Relaxed crystal structures

Ba2Nb2O7 (C2/m), relaxed in r2SCAN:
{"group": "C2/m", "cell": {"a": 8, "b": 10.5, "c": 5.454, "beta": 101.44}, "sites": [["Ba", "4g", 0, 0.3024, 0], ["Nb", "4i", 0.2239, 0, 0.4161], ["O", "2c", 0, 0, 0.5], ["O", "4i", 0.3845, 0, 0.7057], ["O", "8j", 0.2411, 0.1432, 0.2315]]}

Mg2Nb2O7 (C2/m), relaxed in r2SCAN:
{"group": "C2/m", "cell": {"a": 6.596, "b": 8.725, "c": 5.274, "beta": 102.08}, "sites": [["Mg", "4g", 0, 0.3156, 0], ["Nb", "4i", 0.2536, 0, 0.3903], ["O", "2c", 0, 0, 0.5], ["O", "4i", 0.4394, 0, 0.7283], ["O", "8j", 0.2218, 0.1759, 0.1985]]}

Mg2V2O7 (P21/c), relaxed in r2SCAN:
{"group": "P2_1/c", "cell": {"a": 6.602, "b": 8.388, "c": 9.457, "beta": 100.71}, "sites": [["Mg", "4e", 0.1469, 0.1215, 0.4637], ["Mg", "4e", 0.3077, 0.1105, 0.1811], ["V", "4e", 0.1931, 0.02, 0.8143], ["V", "4e", 0.3595, 0.7419, 0.0308], ["O", "4e", 0.0288, 0.0781, 0.2472], ["O", "4e", 0.149, 0.6216, 0.9956], ["O", "4e", 0.1718, 0.1309, 0.9598], ["O", "4e", 0.2519, 0.1406, 0.6845], ["O", "4e", 0.3226, 0.6278, 0.652], ["O", "4e", 0.3917, 0.6297, 0.3767], ["O", "4e", 0.4295, 0.1307, 0.399]]}
